Relaxed surfaces of Re25Ga4 (I-43m)

Miller indices refer to the conventional cell with roughly a = 9.6 Å. A slab's termination, or an adsorbate's site, needn't be the most stable one. Unless it was free, the lattice is the bulk crystal's, which may come from another functional.

A (100) slab (12 Ga and 75 Re atoms), relaxed in r2SCAN:
87
Lattice="9.5481 0 0 0 9.5481 0 0 0 28.1658" pbc="T T F"
Re 8.614 0.934 7.358
Re 0.934 8.614 7.358
Ga 6.432 3.116 7.734
Ga 3.116 6.432 7.734
Re 6.13 0.369 8.123
Re 9.179 3.418 8.123
Re 0.369 6.13 8.123
Re 3.418 9.179 8.123
Re 3.968 2.109 8.474
Re 2.109 3.968 8.474
Re 7.439 5.58 8.474
Re 5.58 7.439 8.474
Re 1.35 1.35 8.709
Re 8.198 8.198 8.709
Re 4.774 4.774 9.286
Re 8.235 1.313 9.701
Re 1.313 8.235 9.701
Re 5.714 2.049 10.236
Re 7.499 3.834 10.236
Re 2.049 5.714 10.236
Re 3.834 7.499 10.236
Re 3.379 0.459 10.59
Re 0.459 3.379 10.59
Re 9.089 6.169 10.59
Re 6.169 9.089 10.59
Ga 3.163 3.163 10.944
Ga 6.385 6.385 10.944
Re 0.892 0.892 11.346
Re 8.656 8.656 11.346
Re 5.642 3.906 12.07
Re 3.906 5.642 12.07
Ga 7.904 1.644 12.481
Ga 1.644 7.904 12.481
Re 5.18 1.32 12.718
Re 8.228 4.368 12.718
Re 1.32 5.18 12.718
Re 4.368 8.228 12.718
Re 2.72 0.878 13.195
Re 0.878 2.72 13.195
Re 8.67 6.828 13.195
Re 6.828 8.67 13.195
Re 3.408 3.408 13.677
Re 6.14 6.14 13.677
Re 0 0 14.083
Re 6.14 3.408 14.489
Re 3.408 6.14 14.489
Re 6.828 0.878 14.971
Re 8.67 2.72 14.971
Re 0.878 6.828 14.971
Re 2.72 8.67 14.971
Re 4.368 1.32 15.448
Re 1.32 4.368 15.448
Re 8.228 5.18 15.448
Re 5.18 8.228 15.448
Ga 1.644 1.644 15.685
Ga 7.904 7.904 15.685
Re 3.906 3.906 16.096
Re 5.642 5.642 16.096
Re 8.656 0.892 16.82
Re 0.892 8.656 16.82
Ga 6.385 3.163 17.222
Ga 3.163 6.385 17.222
Re 6.169 0.459 17.576
Re 9.089 3.379 17.576
Re 0.459 6.169 17.576
Re 3.379 9.089 17.576
Re 3.834 2.049 17.93
Re 2.049 3.834 17.93
Re 7.499 5.714 17.93
Re 5.714 7.499 17.93
Re 1.313 1.313 18.465
Re 8.235 8.235 18.465
Re 4.774 4.774 18.88
Re 8.198 1.35 19.457
Re 1.35 8.198 19.457
Re 5.58 2.109 19.692
Re 7.439 3.968 19.692
Re 2.109 5.58 19.692
Re 3.968 7.439 19.692
Re 3.418 0.369 20.043
Re 0.369 3.418 20.043
Re 9.179 6.13 20.043
Re 6.13 9.179 20.043
Ga 3.116 3.116 20.431
Ga 6.432 6.432 20.431
Re 0.934 0.934 20.808
Re 8.614 8.614 20.808

A (110) slab (8 Ga and 50 Re atoms), relaxed in r2SCAN with the first 22 atoms held:
58
Lattice="8.2689 0 0 -2.7563 7.796 0 0 0 26.7713" pbc="T T F"
Re 3.718 1.569 11.293
Re 0.24 4.028 11.293
Re 7.717 1.474 11.459
Re -1.183 7.767 11.459
Ga 4.572 6.465 11.707
Re 5.753 3.428 11.882
Re 1.314 6.567 11.882
Re 2.997 4.238 12.108
Re 5.673 0.751 12.71
Re -1.183 5.599 12.71
Re 1.573 2.225 12.76
Re 0 0 14.012
Ga 2.823 0 14.012
Re 4.07 2.459 14.012
Ga -0.941 2.661 14.012
Re 0.961 4.657 14.012
Re 4.961 4.848 14.012
Re 2.917 6.294 14.012
Re 5.673 0.751 15.313
Re 1.573 2.225 15.263
Re -1.183 5.599 15.313
Re 2.997 4.238 15.915
Ga 5.628 3.855 7.233
Ga 1.758 6.591 7.233
Re 2.193 0.95 7.354
Re 0.164 2.384 7.354
Re 6.426 0.828 7.523
Re -1.362 6.334 7.523
Re 2.775 3.924 7.752
Re 4.346 6.146 8.114
Re 4.269 1.726 8.496
Re 0.204 4.601 8.496
Re 0.232 0.329 9.046
Re 6.828 2.73 9.419
Re 0.298 7.347 9.419
Ga 1.748 2.472 9.732
Re 4.387 3.952 9.834
Re 2.264 5.454 9.834
Re 5.753 0.109 9.975
Re -1.815 5.46 9.975
Re 5.74 3.445 16.151
Re 1.335 6.561 16.151
Ga 4.562 6.452 16.301
Re 7.726 1.513 16.502
Re -1.148 7.789 16.502
Re 3.713 1.537 16.772
Re 0.212 4.013 16.772
Re 5.806 0.159 18.115
Re -1.786 5.527 18.115
Re 4.375 3.884 18.267
Re 2.203 5.42 18.267
Re 6.704 2.731 18.545
Re 0.34 7.231 18.545
Re 0.231 0.327 18.583
Ga 1.818 2.571 18.721
Re 4.256 1.616 19.272
Re 0.105 4.551 19.272
Re 4.334 6.129 19.417

A (321) slab (20 Ga and 125 Re atoms), relaxed in r2SCAN with the first 56 atoms held:
145
Lattice="8.2689 0 0 -2.7563 20.6262 0 0 0 27.0162" pbc="T T F"
Re 4.33 4.244 11.348
Re 2.205 8.122 11.33
Re 0.24 15.168 11.317
Re 0.961 12.38 11.421
Re 2.997 14.328 11.369
Re 4.33 16.651 11.441
Re 6.474 8.266 11.455
Re 4.961 12.343 11.609
Re 6.827 5.429 11.814
Re 4.33 6.702 11.822
Ga 1.815 5.39 12.013
Re 2.756 19.153 11.952
Ga 5.579 19.153 11.952
Re -1.183 10.924 12.101
Re 7.086 1.039 12.406
Re 0.24 3.154 12.364
Re 0.161 17.733 12.444
Re -1.183 13.479 12.593
Re 2.997 2.463 12.842
Ga 4.572 9.775 12.761
Re 1.314 9.928 12.894
Re 2.205 16.368 12.917
Re 0.161 20.289 12.935
Re 2.917 12.07 13.028
Re -1.795 16.187 12.979
Re 5.753 3.223 13.202
Re 0.24 7.336 13.168
Ga 4.572 14.301 13.633
Re 1.314 14.11 13.699
Re 4.961 0.755 13.882
Re 5.753 6.962 13.921
Re 2.997 7.801 13.869
Re 4.33 17.503 13.9
Re 0.961 0.899 14.007
Re 3.718 5.013 13.973
Re -1.183 9.285 13.993
Re -0.551 4.977 14.161
Re -1.442 18.688 14.366
Re 4.33 19.962 14.373
Ga 0.066 11.786 14.504
Re 5.513 11.786 14.504
Ga 1.815 18.65 14.565
Re 1.573 3.557 14.653
Re 0.24 16.414 14.915
Re 2.917 10.367 14.995
Re -1.183 14.299 14.958
Re 1.573 6.113 15.144
Ga 7.328 2.408 15.313
Re 4.07 2.561 15.446
Re 2.997 15.722 15.394
Re 0.961 8.821 15.531
Re 4.961 9.001 15.468
Re 2.917 12.922 15.487
Re 5.673 4.704 15.58
Re 0.24 20.596 15.72
Re 5.753 16.482 15.754
Re 1.453 16.041 7.427
Ga 1.257 8.705 7.536
Re 5.544 11.713 7.544
Re 3.206 17.802 7.515
Ga -0.347 13.064 7.604
Ga 1.888 3.824 7.743
Ga 5.748 5.966 7.726
Re 3.424 7.211 7.69
Re 7.2 3.78 7.933
Re 5.875 17.19 7.865
Re 0.248 6.123 7.985
Re -0.671 10.446 7.956
Re 5.628 14.35 8.038
Re 3.598 10.171 8.121
Re 0.133 17.963 8.131
Re 5.616 1.611 8.51
Re 0.367 1.788 8.729
Re 4.41 3.839 8.721
Re 6.96 8.132 8.703
Re 2.877 1.268 8.848
Re 1.522 11.462 8.752
Re -0.556 15.433 8.806
Re 3.64 15.625 8.891
Re -1.791 19.716 8.866
Re 2.168 19.744 8.929
Re 3.968 12.809 9.25
Re 1.568 13.959 9.261
Re 2.662 5.897 9.502
Re 4.369 8.237 9.64
Re 4.365 18.339 9.571
Re 5.682 10.524 9.821
Re 0.149 4.452 9.947
Re 7.141 0.21 9.998
Ga 1.785 17.188 10.227
Re 0.223 9.829 10.317
Re 2.255 3.13 10.411
Re 0.167 7.008 10.373
Re -1.436 17.265 10.381
Re 0.152 19.496 10.399
Re 6.399 2.995 10.505
Re 5.727 14.635 10.586
Re 2.975 10.482 10.663
Ga 4.568 0.994 11.065
Re 1.313 0.877 11.186
Re 4.072 6.77 16.223
Ga 7.207 6.977 16.258
Re -1.163 10.09 16.428
Re 4.947 14.02 16.418
Re 5.707 0.452 16.48
Re -2.477 20.203 16.459
Re 1.476 1.883 16.571
Re 0.952 14.211 16.578
Re 3.701 18.256 16.556
Re -0.567 18.3 16.666
Re -1.147 12.584 16.839
Ga 2.827 4.398 16.949
Ga 4.644 11.336 16.908
Re 0.037 4.449 16.989
Re 1.278 11.351 16.954
Re 1.594 16.955 17.055
Re 1.503 7.01 17.496
Re 5.641 3.003 17.562
Re 3.096 9.22 17.629
Re 3.585 1.479 17.96
Re 4.149 15.775 17.997
Re 1.556 19.554 18.022
Re 7.672 1.591 18.075
Re 5.629 5.612 18.133
Re 5.71 8.545 18.08
Re 0.235 9.048 18.309
Re 2.98 13.113 18.337
Re 5.775 17.818 18.277
Re 4.178 19.827 18.537
Re 3.624 6.929 18.821
Re 5.571 13.213 18.777
Re -0.501 6.586 18.945
Re -1.427 10.91 18.949
Re 0.18 13.098 18.94
Re 1.505 15.304 18.915
Ga -1.029 20.228 18.899
Re 1.471 2.645 19.004
Re 0.085 17.584 19.07
Re 3.906 4.038 19.19
Re 1.562 5.124 19.249
Ga -1.409 15.413 19.201
Re 4.221 10.742 19.256
Re 1.616 11.001 19.314
Ga 7.347 3.933 19.492
Ga 2.851 17.634 19.461

A (111) slab (16 Ga and 100 Re atoms), relaxed in r2SCAN with the first 45 atoms held:
116
Lattice="13.503 0 0 6.7515 11.694 0 0 0 24.8242" pbc="T T F"
Re 4.622 2.669 10.369
Re 8.881 2.669 10.369
Re 6.752 6.357 10.369
Re 12.202 5.599 10.628
Re 14.804 5.599 10.628
Re 10.95 7.767 10.628
Re 16.056 7.767 10.628
Re 12.251 10.021 10.628
Re 14.755 10.021 10.628
Ga 13.503 2.661 10.87
Ga 9.056 10.363 10.87
Ga 17.95 10.363 10.87
Re 2.553 1.474 11.26
Re 10.95 1.474 11.26
Re 6.752 8.746 11.26
Re 0 0 11.811
Ga 13.503 7.796 11.878
Re 6.752 2.396 11.972
Re 5.45 4.649 11.972
Re 8.053 4.649 11.972
Re 4.848 0.34 12.052
Re 8.655 0.34 12.052
Re 2.718 4.028 12.052
Re 10.785 4.028 12.052
Re 4.622 7.326 12.052
Re 8.881 7.326 12.052
Re 13.503 4.657 12.773
Re 10.785 9.365 12.773
Re 16.221 9.365 12.773
Re 11.374 6.567 13.125
Re 15.632 6.567 13.125
Re 13.503 10.255 13.125
Re 12.251 2.225 13.385
Re 14.755 2.225 13.385
Re 8.053 9.497 13.385
Re 18.953 9.497 13.385
Re 9.304 11.665 13.385
Re 17.702 11.665 13.385
Ga 4.447 2.567 13.627
Ga 9.056 2.567 13.627
Ga 6.752 6.559 13.627
Re 6.752 0.95 14.016
Re 4.199 5.372 14.016
Re 9.304 5.372 14.016
Re 6.752 3.898 14.568
Ga 6.752 3.898 7.009
Re 2.712 1.566 7.418
Re 10.791 1.566 7.418
Re 6.752 8.563 7.418
Re 13.503 2.452 7.861
Re 8.875 10.468 7.861
Re 18.131 10.468 7.861
Re 5.457 1.759 7.965
Re 8.046 1.759 7.965
Re 4.252 3.846 7.965
Re 9.251 3.846 7.965
Re 5.546 6.089 7.965
Re 7.957 6.089 7.965
Ga 11.172 6.45 8.109
Ga 15.834 6.45 8.109
Ga 13.503 10.487 8.109
Re 13.503 5.03 8.552
Re 11.107 9.179 8.552
Re 15.899 9.179 8.552
Re 13.503 7.796 9.114
Re 4.089 0.085 9.186
Re 9.414 0.085 9.186
Re 1.304 0.753 9.247
Re 12.199 0.753 9.247
Re 2.118 3.499 9.186
Re 11.385 3.499 9.186
Re 4.78 8.11 9.186
Re 8.723 8.11 9.186
Re 6.752 10.189 9.247
Re 6.752 0.754 10.068
Re 4.028 5.47 10.068
Re 9.475 5.47 10.068
Ga 0 0 14.707
Re 13.503 6.294 14.688
Re 12.203 8.547 14.688
Re 14.803 8.547 14.688
Re 11.607 4.325 14.778
Re 15.399 4.325 14.778
Re 9.549 7.889 14.778
Re 17.457 7.889 14.778
Re 11.445 11.173 14.778
Re 15.561 11.173 14.778
Re 2.797 1.615 15.525
Re 10.706 1.615 15.525
Re 6.752 8.465 15.525
Re 13.503 2.469 15.933
Re 8.89 10.459 15.933
Re 18.116 10.459 15.933
Re 5.475 1.694 16.179
Re 8.028 1.694 16.179
Re 4.204 3.895 16.179
Re 9.299 3.895 16.179
Re 5.481 6.105 16.179
Re 8.022 6.105 16.179
Re 13.503 5.131 16.849
Re 11.195 9.128 16.849
Re 15.811 9.128 16.849
Re 13.503 7.796 16.955
Re 11.568 3.473 17.236
Re 15.438 3.473 17.236
Ga 6.752 3.898 17.206
Ga 10.906 6.296 17.213
Ga 16.1 6.296 17.213
Re 8.792 8.282 17.236
Re 18.215 8.282 17.236
Ga 13.503 10.795 17.213
Re 10.726 11.633 17.236
Re 16.28 11.633 17.236
Re 1.365 0.788 17.366
Re 12.138 0.788 17.366
Re 6.752 10.118 17.366

A (211) slab (12 Ga and 75 Re atoms), relaxed in r2SCAN with the first 29 atoms held:
87
Lattice="8.2689 0 0 0 13.503 0 0 0 25.4546" pbc="T T F"
Re 0.24 4.622 11.158
Re 0.24 8.881 11.158
Ga 0.066 0 11.628
Re 5.513 0 11.628
Re 7.086 2.553 11.6
Re 7.086 10.95 11.6
Re 2.997 4.033 11.758
Re 2.997 9.47 11.758
Re 5.753 4.848 11.968
Re 5.753 8.655 11.968
Re 2.917 1.301 12.379
Re 3.718 6.752 12.387
Re 2.917 12.202 12.379
Re 7.717 6.752 12.578
Re 4.961 2.553 13.102
Re 4.961 10.95 13.102
Re 0.961 2.718 13.197
Re 0.961 10.785 13.197
Re 1.573 5.45 13.33
Re 1.573 8.053 13.33
Re 7.086 1.252 13.853
Re 7.086 12.251 13.853
Re 5.673 6.752 14.024
Re 1.314 0 14.087
Ga 7.328 4.447 14.195
Ga 7.328 9.056 14.195
Ga 4.572 0 14.289
Re 4.07 4.622 14.297
Re 4.07 8.881 14.297
Re 4.126 4.604 7.614
Re 4.126 8.899 7.614
Ga 5.876 6.752 7.707
Re 5.382 2.356 7.792
Re 5.382 11.147 7.792
Re 0.347 2.714 7.986
Re 0.347 10.789 7.986
Re 2.761 6.752 8.052
Re 2.777 1.935 8.17
Re 2.777 11.568 8.17
Re 1.051 0 8.41
Re 0.151 5.454 8.534
Re 0.151 8.049 8.534
Re 4.917 0 8.689
Re 2.205 4.225 9.144
Re 2.205 9.278 9.144
Re 6.44 4.099 9.299
Re 6.44 9.404 9.299
Re 7.159 1.286 9.377
Re 7.159 12.217 9.377
Re 4.377 5.509 9.944
Re 4.377 7.994 9.944
Re 2.881 0 10.11
Re 6.831 6.752 10.229
Ga 4.578 2.294 10.335
Ga 4.578 11.209 10.335
Re 1.292 2.174 10.435
Re 1.292 11.329 10.435
Ga 1.798 6.752 10.522
Re 2.98 2.104 15.075
Re 2.98 11.399 15.075
Re 1.531 4.179 15.528
Re 0.066 6.752 15.462
Ga 2.848 6.752 15.468
Re 1.531 9.324 15.528
Re 5.737 2.76 15.672
Re 5.737 10.743 15.672
Re 0.258 1.882 15.836
Re 0.258 11.621 15.836
Re 5.696 5.443 16.306
Re 5.696 8.06 16.306
Re 6.411 0 16.371
Re 2.211 0 16.519
Re 3.653 4.037 16.965
Re 3.653 9.466 16.965
Re 7.734 4.195 17.057
Re 7.734 9.308 17.057
Re 4.333 1.427 17.221
Re 4.333 12.076 17.221
Re 1.56 5.486 17.705
Re 3.943 6.752 17.721
Re 1.56 8.017 17.705
Re 0.198 0 17.914
Re 6.911 1.97 17.931
Re 6.911 11.533 17.931
Ga 7.399 6.752 18.019
Ga 1.767 2.457 18.051
Ga 1.767 11.046 18.051

A (210) slab (20 Ga and 125 Re atoms), relaxed in r2SCAN:
145
Lattice="9.5481 0 0 0 21.3501 0 0 0 25.2941" pbc="T T F"
Re 7.354 15.406 7.428
Re 0.319 18.924 7.517
Ga 6.257 5.136 7.591
Re 8.175 3.318 7.721
Ga 1.658 10.723 7.766
Re 1.26 3.727 7.854
Ga 1.932 6.433 7.971
Re 4.432 10.416 7.974
Re 5.617 2.626 8.062
Re 8.913 5.749 8.058
Re 6.841 9.696 8.181
Re 3.739 12.815 8.244
Ga 3.166 1.446 8.306
Re 0.222 15.495 8.276
Ga 2.958 15.651 8.348
Re 3.744 4.305 8.385
Re 5.339 17.028 8.423
Re 8.018 17.617 8.359
Re 5.726 0.157 8.641
Re 0.191 8.438 8.661
Re 8.223 20.434 8.703
Re 0.5 1.428 8.818
Re 6.942 7.322 8.759
Re 8.708 11.317 8.904
Re 5.535 14.463 8.946
Re 4.458 6.687 9.028
Re 1.294 13.115 9.039
Re 2.759 8.697 9.198
Re 1.346 20.335 9.303
Re 7.589 1.61 9.405
Re 6.116 11.907 9.391
Re 8.121 13.783 9.369
Re 3.369 18.265 9.558
Re 0.914 17.56 9.689
Re 6.078 19.023 9.731
Re 9.131 3.958 10.038
Re 3.871 20.713 10.087
Re 2.069 3.382 10.171
Re 5.2 9.182 10.161
Re 3.397 11.328 10.211
Re 4.846 2.392 10.447
Re 8.799 6.506 10.446
Re 1.01 10.522 10.403
Ga 7.922 9.211 10.628
Re 0.923 15.067 10.644
Re 3.428 14.157 10.715
Ga 7.998 16.403 10.672
Re 8.681 19.065 10.684
Re 5.18 16.458 10.804
Re 3.988 4.988 10.906
Re 2.071 1.043 11.007
Re 6.252 6.619 11.22
Re 1.094 8.107 11.197
Re 9.193 0.287 11.27
Ga 6.352 21.344 11.314
Re 8.166 11.834 11.403
Re 6.101 13.844 11.395
Re 2.726 16.646 11.468
Re 3.518 7.383 11.586
Re 1.435 5.41 11.666
Re 7.532 2.507 11.76
Re 1.348 12.617 11.795
Re 5.679 11.08 11.889
Ga 1.644 19.356 11.865
Re 8.615 14.256 12.127
Re 4.357 18.942 12.053
Re 6.776 18.283 12.273
Re 0.452 2.719 12.407
Re 8.267 5.012 12.427
Re 5.744 4.217 12.491
Re 3.903 0.169 12.596
Ga 3.213 9.899 12.572
Re 0.211 17.08 12.647
Ga 3.213 2.911 12.722
Re 3.903 12.641 12.698
Re 5.744 8.593 12.803
Re 8.267 7.799 12.867
Re 0.452 10.091 12.888
Re 6.776 15.878 13.021
Re 4.357 15.218 13.241
Re 8.615 19.904 13.167
Re 5.679 1.73 13.405
Ga 1.644 14.804 13.429
Re 1.348 0.193 13.499
Re 7.532 10.303 13.534
Re 1.435 7.4 13.629
Re 3.518 5.427 13.708
Re 2.726 17.514 13.826
Re 8.166 0.976 13.891
Re 6.101 20.316 13.899
Re 9.193 12.523 14.024
Ga 6.352 12.816 13.98
Re 1.094 4.703 14.097
Re 6.252 6.191 14.074
Re 2.071 11.767 14.287
Re 3.988 7.822 14.388
Re 5.18 17.702 14.49
Re 8.681 15.095 14.61
Ga 7.998 17.757 14.622
Re 3.428 20.003 14.579
Ga 7.922 3.599 14.666
Re 0.923 19.093 14.65
Re 8.799 6.304 14.848
Re 4.846 10.418 14.847
Re 1.01 2.288 14.891
Re 3.397 1.482 15.083
Re 5.2 3.628 15.133
Re 2.069 9.428 15.123
Re 3.871 13.447 15.207
Re 9.131 8.852 15.256
Re 6.078 15.137 15.563
Re 0.914 16.6 15.605
Re 3.369 15.895 15.736
Re 6.116 0.903 15.903
Re 7.589 11.2 15.889
Re 8.121 20.378 15.925
Re 1.346 13.826 15.991
Re 2.759 4.113 16.096
Re 4.458 6.124 16.266
Re 5.535 19.697 16.349
Re 1.294 21.046 16.255
Re 8.708 1.493 16.391
Re 6.942 5.488 16.535
Re 0.5 11.382 16.476
Re 0.191 4.372 16.634
Re 8.223 13.726 16.591
Re 5.726 12.653 16.653
Re 3.744 8.505 16.909
Re 8.018 16.543 16.935
Re 5.339 17.133 16.871
Ga 2.958 18.51 16.946
Ga 3.166 11.364 16.988
Re 0.222 18.666 17.018
Re 6.841 3.114 17.113
Re 3.739 21.346 17.05
Re 8.913 7.061 17.237
Re 5.617 10.184 17.232
Re 4.432 2.394 17.32
Ga 1.932 6.377 17.323
Re 1.26 9.083 17.44
Ga 1.658 2.088 17.528
Re 8.175 9.492 17.573
Ga 6.257 7.674 17.703
Re 0.319 15.236 17.777
Re 7.354 18.755 17.866

A (411) slab (20 Ga and 125 Re atoms), relaxed in r2SCAN with the first 46 atoms held:
145
Lattice="13.503 0 0 -6.7515 14.3221 0 0 0 25.5263" pbc="T T F"
Re -5.45 13.802 10.812
Re 5.45 13.802 10.812
Ga 2.305 2.135 10.961
Ga 11.198 2.135 10.961
Ga 0 6.832 11.015
Re -2.553 10.48 11.515
Re 2.553 10.48 11.515
Re 0 14.257 11.47
Re 6.752 7.685 11.761
Re 4.033 4.048 11.938
Re 9.47 4.048 11.938
Re -4.622 11.662 12.422
Re 4.622 11.662 12.422
Re 0 1.591 12.497
Re -1.301 4.293 12.514
Re 1.301 4.293 12.514
Re 6.752 10.045 12.595
Ga 0 11.178 12.551
Re 6.752 3.525 12.739
Re -2.718 6.398 12.768
Re 2.718 6.398 12.768
Re -1.252 8.64 12.816
Re 1.252 8.64 12.816
Re 2.553 0.07 12.898
Re 10.95 0.07 12.898
Re 4.848 1.453 12.89
Re 8.655 1.453 12.89
Re -2.129 12.902 12.86
Re 2.129 12.902 12.86
Re 5.45 5.845 13.062
Re 8.053 5.845 13.062
Ga 4.447 8.5 13.211
Ga 9.056 8.5 13.211
Ga 6.752 13.197 13.265
Re 0 6.3 13.72
Re 2.553 2.523 13.765
Re 10.95 2.523 13.765
Re 0 14.05 14.012
Re -2.718 10.413 14.188
Re 2.718 10.413 14.188
Re 4.622 3.705 14.672
Re 8.881 3.705 14.672
Re 6.752 7.957 14.748
Ga 0 3.221 14.802
Re 5.45 10.659 14.764
Re 8.053 10.659 14.764
Ga 6.752 0.37 7.502
Re -2.45 5.379 7.661
Re 2.45 5.379 7.661
Re 0 9.46 7.777
Re 0 11.998 8.043
Re 5.447 5.876 8.133
Re 8.056 5.876 8.133
Ga -2.513 10.342 8.091
Ga 2.513 10.342 8.091
Re -2.254 13.28 8.158
Re 2.254 13.28 8.158
Re 4.526 1.581 8.315
Re 8.977 1.581 8.315
Re 6.752 3.013 8.31
Ga 6.752 13.006 8.259
Re 0 5.264 8.37
Re -1.553 7.59 8.429
Re 1.553 7.59 8.429
Re 4.085 7.978 8.357
Re 9.418 7.978 8.357
Re 5.427 10.209 8.355
Re 8.076 10.209 8.355
Re 2.026 3.029 8.474
Re 11.477 3.029 8.474
Re 2.255 0.261 8.618
Re 11.248 0.261 8.618
Re 6.752 7.997 9.098
Re 4.2 4.035 9.234
Re 9.303 4.035 9.234
Re 0 1.293 9.348
Re -4.096 11.947 9.625
Re 4.096 11.947 9.625
Re 0 9.7 10.113
Re -2.196 5.345 10.222
Re 2.196 5.345 10.222
Re 0 3.613 10.253
Re -1.291 12.257 10.292
Re 1.291 12.257 10.292
Ga 6.752 4.815 10.374
Re 6.752 11.465 10.492
Re 4.09 0.081 10.577
Re 9.413 0.081 10.577
Re 5.488 2.222 10.579
Re 8.015 2.222 10.579
Re 4.694 6.569 10.556
Re 8.809 6.569 10.556
Re 4.849 9.397 10.611
Re 8.654 9.397 10.611
Re -2.554 8.031 10.658
Re 2.554 8.031 10.658
Re 6.752 2.13 14.878
Re 0 9.919 15.023
Re 1.262 0.689 15.05
Re 12.241 0.689 15.05
Re -2.108 4.974 15.085
Re 2.108 4.974 15.085
Re -1.928 7.815 15.106
Re 1.928 7.815 15.106
Re -4.073 12.763 15.069
Re 4.073 12.763 15.069
Re 4.199 6.49 15.174
Re 9.304 6.49 15.174
Ga 4.415 0.51 15.337
Ga 9.088 0.51 15.337
Re -1.284 12.204 15.277
Re 1.284 12.204 15.277
Ga 6.752 5.244 15.411
Re -4.194 8.98 16.168
Re 4.194 8.98 16.168
Re 6.752 12.655 16.151
Re 0 6.31 16.314
Re 2.75 2.396 16.485
Re 10.753 2.396 16.485
Re -2.083 10.111 16.839
Re 2.083 10.111 16.839
Re 6.752 0.212 16.901
Re 0 1.92 17.127
Re 5.461 2.814 17.066
Re 8.042 2.814 17.066
Re 3.972 4.852 17.148
Re 9.531 4.852 17.148
Re 0 8.653 17.133
Ga 6.752 9.502 17.07
Re -4.716 11.417 17.207
Re 4.716 11.417 17.207
Re 5.438 7.048 17.275
Re 8.065 7.048 17.275
Re -2.581 12.712 17.327
Re 2.581 12.712 17.327
Re -1.386 4.333 17.372
Re 1.386 4.333 17.372
Re -5.032 14.243 17.376
Re 5.032 14.243 17.376
Ga -2.466 7.039 17.647
Ga 2.466 7.039 17.647
Ga 0 11.842 17.759
Re 4.304 0.795 17.891
Re 9.199 0.795 17.891
Re 6.752 4.879 17.865

A (210) slab (20 Ga and 125 Re atoms), relaxed in r2SCAN:
145
Lattice="9.5481 0 0 0 21.3501 0 0 0 25.3812" pbc="T T F"
Re 1.537 20.247 7.386
Ga 6.374 4.254 7.822
Re 3.252 18.478 7.826
Ga 6.791 0.096 7.908
Re 5.961 18.801 7.855
Re 9.13 4.049 8.049
Re 0.706 17.554 8.027
Re 4.254 20.864 7.973
Re 1.987 3.243 8.196
Re 5.387 8.771 8.244
Re 3.011 9.403 8.234
Ga 7.93 9.425 8.187
Re 8.412 6.454 8.314
Re 3.302 11.822 8.336
Ga 7.838 16.333 8.251
Re 0.718 10.599 8.447
Re 8.482 19.288 8.35
Re 0.883 15.101 8.635
Re 4.932 1.956 8.7
Re 2.107 0.804 8.785
Re 3.411 14.281 8.779
Re 5.186 16.427 8.762
Re 3.899 4.777 8.976
Re 9.146 0.283 9.112
Re 0.701 8.068 9.086
Re 7.52 2.293 9.276
Re 6.056 6.507 9.284
Re 6.038 13.979 9.35
Re 2.725 16.617 9.411
Re 1.362 5.472 9.466
Re 3.3 7.317 9.569
Re 5.758 10.966 9.559
Re 8.185 11.777 9.59
Re 1.312 12.633 9.801
Ga 1.622 19.384 9.862
Re 8.589 14.257 10.057
Re 6.807 18.322 10.145
Re 4.335 18.981 10.064
Re 0.426 2.739 10.201
Re 8.159 4.91 10.292
Re 9.454 17.27 10.429
Re 3.952 0.137 10.486
Re 5.761 4.069 10.515
Re 4.046 12.598 10.62
Ga 3.099 2.791 10.655
Re 5.662 8.601 10.722
Ga 3.253 10.011 10.681
Re 8.207 7.767 10.776
Re 0.423 10.041 10.883
Re 6.787 15.951 10.936
Re 8.646 19.932 10.939
Re 4.349 15.253 11.239
Re 1.399 0.261 11.337
Re 5.789 1.678 11.291
Ga 1.507 14.963 11.302
Re 3.391 5.395 11.508
Re 1.308 7.417 11.505
Re 7.484 10.236 11.503
Re 8.227 0.996 11.671
Re 6.162 20.356 11.677
Ga 6.45 12.913 11.838
Re 2.702 17.457 11.789
Re 6.132 6.17 11.949
Re 0.858 4.705 11.956
Re 9.131 12.518 12.107
Re 3.84 7.835 12.25
Re 2.049 11.877 12.287
Re 5.181 17.672 12.359
Re 0.856 19.114 12.526
Re 3.415 19.953 12.469
Ga 7.912 3.54 12.648
Re 8.626 15.082 12.569
Re 4.998 10.675 12.691
Ga 7.912 17.81 12.733
Re 8.626 6.268 12.812
Re 3.415 1.397 12.912
Re 0.856 2.236 12.855
Re 5.181 3.678 13.023
Re 2.049 9.473 13.094
Re 3.84 13.515 13.131
Re 9.131 8.832 13.274
Re 6.132 15.18 13.432
Re 0.858 16.645 13.425
Ga 6.45 8.437 13.543
Re 2.702 3.893 13.592
Re 6.162 0.994 13.704
Re 8.227 20.354 13.71
Re 7.484 11.115 13.878
Re 1.308 13.933 13.876
Re 3.391 15.955 13.873
Re 1.399 21.089 14.045
Re 4.349 6.097 14.142
Ga 1.507 6.388 14.08
Re 5.789 19.672 14.091
Re 8.646 1.418 14.442
Re 6.787 5.399 14.445
Re 0.423 11.309 14.498
Re 8.207 13.583 14.606
Ga 3.253 11.339 14.7
Re 5.662 12.749 14.659
Ga 3.099 18.559 14.726
Re 4.046 8.752 14.761
Re 5.761 17.281 14.866
Re 3.952 21.213 14.896
Re 9.454 4.08 14.952
Re 8.159 16.44 15.089
Re 6.807 3.029 15.236
Re 0.426 18.612 15.181
Re 4.335 2.369 15.317
Re 8.589 7.093 15.324
Ga 1.622 1.966 15.519
Re 1.312 8.717 15.58
Re 8.185 9.573 15.791
Re 5.758 10.384 15.823
Re 3.3 14.033 15.812
Re 1.362 15.878 15.916
Re 2.725 4.733 15.97
Re 6.038 7.371 16.031
Re 6.056 14.843 16.097
Re 7.52 19.057 16.105
Re 0.701 13.282 16.295
Re 9.146 21.068 16.269
Re 3.899 16.573 16.405
Re 5.186 4.923 16.619
Re 3.411 7.069 16.602
Re 2.107 20.546 16.596
Re 0.883 6.249 16.746
Re 4.932 19.394 16.681
Re 0.718 10.751 16.934
Re 8.482 2.062 17.031
Re 3.302 9.528 17.045
Ga 7.838 5.017 17.13
Re 3.011 11.947 17.147
Re 5.387 12.579 17.137
Re 8.412 14.896 17.067
Ga 7.93 11.925 17.194
Re 1.987 18.107 17.185
Re 9.13 17.301 17.332
Re 4.254 0.486 17.408
Re 0.706 3.796 17.355
Re 5.961 2.549 17.526
Ga 6.791 21.254 17.473
Re 3.252 2.872 17.555
Ga 6.374 17.097 17.56
Re 1.537 1.103 17.996
